Relaxed surfaces of GaGeCr6 (Pm-3)

Miller indices refer to the conventional cell with roughly a = 4.6 Å. A slab's termination, or an adsorbate's site, needn't be the most stable one. Unless it was free, the lattice is the bulk crystal's, which may come from another functional.

A (100) slab (36 Cr, 6 Ga and 6 Ge atoms, net moment 1.3 μB), relaxed in r2SCAN with the first 18 atoms held:
48
Lattice="6.6318 0 0 0 6.7046 0 0 0 28.4239" pbc="T T F"
Cr 4.974 1.587 11.855
Cr 1.658 4.939 11.855
Cr 0.832 0.731 13.031
Cr 2.484 2.405 13.03
Ge 0 3.244 13.031
Cr 4.148 4.083 13.031
Cr 5.8 5.757 13.03
Ge 3.316 6.596 13.031
Cr 4.974 1.548 14.206
Cr 1.658 4.9 14.206
Cr 2.489 0.692 15.387
Cr 0.826 2.371 15.389
Ga 3.316 3.208 15.388
Cr 5.805 4.044 15.387
Cr 4.142 5.723 15.389
Ga 0 6.56 15.388
Cr 4.974 1.515 16.569
Cr 1.658 4.867 16.569
Cr 1.643 4.977 7.037
Ge 6.548 3.213 8.116
Ge 3.34 6.683 8.06
Cr 0.869 0.735 8.222
Cr 4.106 4.169 8.221
Cr 2.477 2.483 8.393
Cr 5.783 5.834 8.392
Cr 4.902 1.605 9.291
Cr 1.563 4.931 9.413
Cr 2.477 0.73 10.632
Cr 0.841 2.465 10.689
Ga 3.332 3.264 10.691
Cr 5.808 4.104 10.663
Cr 4.162 5.824 10.695
Ga 6.631 6.634 10.692
Cr 0.835 0.62 17.72
Ge 0.004 3.202 17.716
Cr 4.14 3.982 17.731
Ge 3.313 6.544 17.719
Cr 2.474 2.347 17.756
Cr 5.784 5.715 17.797
Cr 4.876 1.521 19.029
Cr 1.583 4.848 19.107
Cr 2.474 0.621 20.043
Cr 5.79 3.958 20.042
Cr 0.792 2.274 20.17
Cr 4.185 5.705 20.18
Ga 3.232 3.241 20.326
Ga 0.03 6.462 20.382
Cr 4.968 1.453 21.422

A (100) slab (18 Cr, 3 Ga and 3 Ge atoms, net moment 0.8 μB), relaxed in r2SCAN with the first 8 atoms held:
24
Lattice="4.7152 0 0 0.0514 4.7149 0 0 0 27.2488" pbc="T T F"
Cr 1.259 0.075 11.855
Cr 3.611 0.078 11.856
Ge 2.46 2.434 11.855
Cr 0.117 2.447 13.031
Ga 0.103 0.102 14.213
Cr 2.473 1.283 14.211
Cr 2.5 3.635 14.214
Cr 0.14 2.471 15.394
Ge 2.501 2.419 6.958
Cr 3.562 0.072 7.088
Cr 1.213 0.03 7.205
Cr 0.149 2.378 8.101
Ga 0.052 0.087 9.5
Cr 2.44 1.247 9.464
Cr 2.411 3.581 9.518
Cr 0.084 2.454 10.62
Ge 2.495 2.47 16.54
Cr 1.303 0.101 16.596
Cr 3.677 0.142 16.563
Cr 0.216 2.412 17.868
Cr 2.557 1.326 18.869
Ga 0.16 0.108 19.12
Cr 2.559 3.659 19.076
Cr 0.215 2.523 20.301

A (211) slab (36 Cr, 6 Ga and 6 Ge atoms), relaxed in r2SCAN:
48
Lattice="6.6318 0 0 0 8.1372 0 0 0 24.9631" pbc="T T F"
Cr 2.247 3.445 7.05
Cr 4.452 7.565 7.065
Cr 1.639 0.566 7.416
Cr 5.005 4.643 7.402
Ga 6.536 2.543 7.586
Ge 0.112 6.639 7.607
Cr 4.03 2.144 8.085
Cr 2.629 6.199 8.059
Cr 5.761 0.633 9.026
Cr 0.886 4.677 8.985
Cr 1.625 1.954 9.484
Cr 4.984 6.014 9.481
Ge 3.303 4.027 9.613
Ga 3.327 8.113 9.571
Cr 5.806 3.343 10.002
Cr 0.831 7.427 10.031
Cr 4.155 1.979 11.025
Cr 2.484 6.056 11.02
Ge 6.625 1.266 11.51
Cr 1.641 3.288 11.494
Ga 0.007 5.331 11.503
Cr 4.982 7.367 11.498
Cr 2.482 0.608 11.991
Cr 4.144 4.679 12.001
Cr 5.804 3.279 12.962
Cr 0.834 7.351 12.972
Cr 4.966 0.591 13.466
Ga 3.309 2.628 13.46
Cr 1.675 4.67 13.469
Ge 3.323 6.692 13.453
Cr 0.832 1.903 13.944
Cr 5.793 5.979 13.938
Cr 2.485 0.531 14.932
Cr 4.142 4.615 14.961
Ge 0.013 3.931 15.351
Ga 6.621 7.983 15.392
Cr 4.964 1.944 15.482
Cr 1.691 6.005 15.479
Cr 4.187 7.326 15.937
Cr 2.43 3.282 15.978
Cr 0.687 1.76 16.904
Cr 5.918 5.814 16.879
Ge 3.204 1.319 17.356
Ga 3.411 5.415 17.377
Cr 1.677 7.392 17.547
Cr 4.943 3.315 17.561
Cr 5.495 0.393 17.897
Cr 1.069 4.514 17.913

A (110) slab (24 Cr, 4 Ga and 4 Ge atoms, net moment 0.7 μB), relaxed in r2SCAN with the first 12 atoms held:
32
Lattice="4.7152 0 0 0 6.6318 0 0 0 26.8509" pbc="T T F"
Cr 2.473 0.832 11.331
Cr 0.117 2.489 11.328
Cr 1.31 4.974 12.166
Cr 3.662 4.974 12.169
Cr 0.14 0.826 13.007
Cr 2.5 2.484 13.005
Ge 2.512 0 13.844
Ga 0.154 3.316 13.844
Cr 2.524 4.148 14.683
Cr 0.168 5.805 14.68
Cr 1.361 1.658 15.518
Cr 3.714 1.658 15.521
Ge 2.478 0.062 7.187
Ga 0.081 3.316 7.183
Cr 0.071 5.928 7.75
Cr 2.412 4.085 7.83
Cr 1.173 1.65 8.835
Cr 3.532 1.703 8.791
Cr 0.068 4.2 9.604
Cr 2.418 5.758 9.603
Ge 2.464 3.323 10.51
Ga 0.091 6.628 10.491
Cr 0.168 4.12 16.378
Cr 2.541 5.828 16.37
Ga 0.201 0.006 17.184
Ge 2.536 3.312 17.154
Cr 2.606 0.91 18.141
Cr 0.237 2.412 18.154
Cr 1.396 4.869 18.89
Cr 3.748 5.055 18.885
Cr 0.146 0.681 19.914
Cr 2.5 2.612 19.938

A (210) slab (60 Cr, 10 Ga and 10 Ge atoms), relaxed in r2SCAN:
80
Lattice="4.7152 0 0 -0.1028 20.9945 0 0 0 24.868" pbc="T T F"
Ga -0.012 20.846 7.092
Cr -0.018 4.386 7.59
Cr -0.055 14.818 7.592
Ge 2.339 13.617 7.932
Cr 2.421 0.489 7.955
Ge 2.372 3.165 7.958
Cr 2.357 10.972 7.969
Cr 2.326 5.753 8.074
Cr 2.281 16.205 8.078
Cr 1.16 8.348 8.203
Cr 1.112 18.802 8.191
Cr 3.438 18.93 8.217
Cr 3.497 8.464 8.275
Cr 0.022 2.097 8.481
Cr -0.005 12.579 8.56
Ga -0.027 16.776 9.227
Ga 0.02 6.314 9.251
Cr 0.015 0.024 9.751
Cr -0.051 10.519 9.787
Cr 2.366 1.525 10.179
Cr 2.311 11.998 10.211
Cr 1.181 14.631 10.249
Cr 1.227 4.17 10.256
Cr 3.573 4.206 10.276
Cr 2.396 6.789 10.296
Cr 3.528 14.692 10.297
Cr 2.366 17.269 10.282
Ge 2.319 19.907 10.343
Ge 2.375 9.406 10.401
Cr -0.026 18.876 10.839
Cr 0.033 8.397 10.893
Ga 0.065 2.076 11.331
Ga 0.013 12.564 11.381
Cr 0.046 6.274 11.912
Cr 0 16.763 11.898
Cr 2.431 2.602 12.382
Ge 2.409 5.214 12.434
Cr 2.378 13.089 12.416
Ge 2.358 15.711 12.434
Cr 1.152 20.955 12.414
Cr 3.516 20.965 12.407
Cr 2.388 7.827 12.486
Cr 1.199 10.458 12.46
Cr 3.563 10.468 12.454
Cr 2.337 18.334 12.452
Cr 0.057 4.154 12.955
Cr 0 14.661 12.97
Ga 0.038 8.352 13.536
Ga -0.013 18.859 13.486
Cr 0.07 2.032 13.974
Cr 0.027 12.547 14.028
Ge 2.443 1.022 14.467
Ge 2.397 11.516 14.525
Cr 2.422 3.64 14.571
Cr 1.246 6.223 14.592
Cr 3.591 6.258 14.611
Cr 2.35 14.155 14.585
Cr 1.187 16.731 14.571
Cr 3.534 16.791 14.617
Cr 2.452 8.903 14.688
Cr 2.404 19.425 14.657
Cr 0.088 10.404 15.116
Cr 0.051 20.904 15.081
Ga 0.083 4.114 15.616
Ga 0.028 14.647 15.64
Cr 0.006 18.843 16.308
Cr 0.081 8.33 16.386
Cr 1.32 1.964 16.592
Cr 3.658 2.081 16.665
Cr 1.277 12.493 16.651
Cr 3.604 12.622 16.676
Cr 2.492 4.675 16.793
Cr 2.435 15.217 16.788
Ge 2.446 7.263 16.91
Cr 2.397 9.939 16.912
Ge 2.376 17.806 16.935
Cr 2.358 20.452 16.899
Cr 0.12 6.042 17.279
Cr 0.055 16.603 17.276
Ga 0.011 10.577 17.775

A (201) slab (60 Cr, 10 Ga and 10 Ge atoms), relaxed in r2SCAN:
80
Lattice="4.7152 0 0 0.1028 20.9945 0 0 0 24.868" pbc="T T F"
Ge 2.511 1.226 7.142
Cr 2.438 7.217 7.601
Cr 2.485 17.691 7.599
Cr 0.104 0.657 7.949
Ga 0.12 8.451 7.93
Ga 0.161 18.939 7.949
Cr 0.14 11.113 7.967
Cr 0.117 16.327 8.039
Cr 0.069 5.842 8.061
Cr 1.203 3.192 8.238
Cr 3.59 3.254 8.203
Cr 3.647 13.733 8.203
Cr 1.271 13.653 8.266
Cr 2.522 19.964 8.511
Cr 2.488 9.465 8.559
Ge 2.496 5.288 9.274
Ge 2.543 15.772 9.275
Cr 2.418 1.051 9.77
Cr 2.444 11.53 9.782
Cr 0.104 10.056 10.198
Cr 0.159 20.553 10.176
Ga 0.101 2.156 10.335
Cr 0.154 4.799 10.288
Cr 1.306 7.355 10.295
Cr 3.683 7.422 10.263
Cr 0.2 15.282 10.289
Cr 1.354 17.868 10.269
Cr 3.732 17.919 10.258
Ga 0.152 12.643 10.355
Cr 2.479 3.18 10.862
Cr 2.536 13.667 10.876
Ge 2.535 9.492 11.386
Ge 2.592 20.005 11.363
Cr 2.513 5.3 11.907
Cr 2.553 15.782 11.921
Cr 1.31 1.101 12.418
Cr 3.664 1.122 12.438
Ga 0.155 6.353 12.434
Cr 0.18 8.975 12.4
Cr 1.36 11.584 12.429
Cr 3.715 11.606 12.45
Ga 0.206 16.851 12.433
Cr 0.235 19.48 12.382
Cr 0.129 3.731 12.468
Cr 0.177 14.221 12.485
Cr 2.574 17.919 12.947
Cr 2.512 7.407 12.961
Ge 2.489 3.215 13.482
Ge 2.534 13.697 13.504
Cr 2.546 9.527 14.006
Cr 2.591 20.034 13.991
Ga 0.157 0.064 14.513
Ga 0.208 10.551 14.532
Cr 1.341 5.285 14.605
Cr 3.719 5.351 14.573
Cr 0.155 7.908 14.58
Cr 1.395 15.783 14.609
Cr 3.773 15.834 14.598
Cr 0.211 18.419 14.578
Cr 0.205 2.651 14.67
Cr 0.253 13.149 14.691
Cr 2.58 1.177 15.085
Cr 2.606 11.656 15.098
Ge 2.528 7.419 15.594
Ge 2.584 17.93 15.593
Cr 2.536 3.242 16.309
Cr 2.605 13.737 16.356
Cr 3.821 9.515 16.629
Cr 3.856 20.048 16.601
Cr 1.434 9.453 16.665
Cr 1.48 19.968 16.664
Cr 0.24 6.865 16.807
Cr 0.294 17.375 16.828
Cr 0.169 1.593 16.9
Ga 0.189 4.256 16.938
Cr 0.205 12.05 16.918
Ga 0.251 14.762 16.918
Cr 2.586 5.489 17.267
Cr 2.642 16.011 17.269
Ge 2.513 11.481 17.725
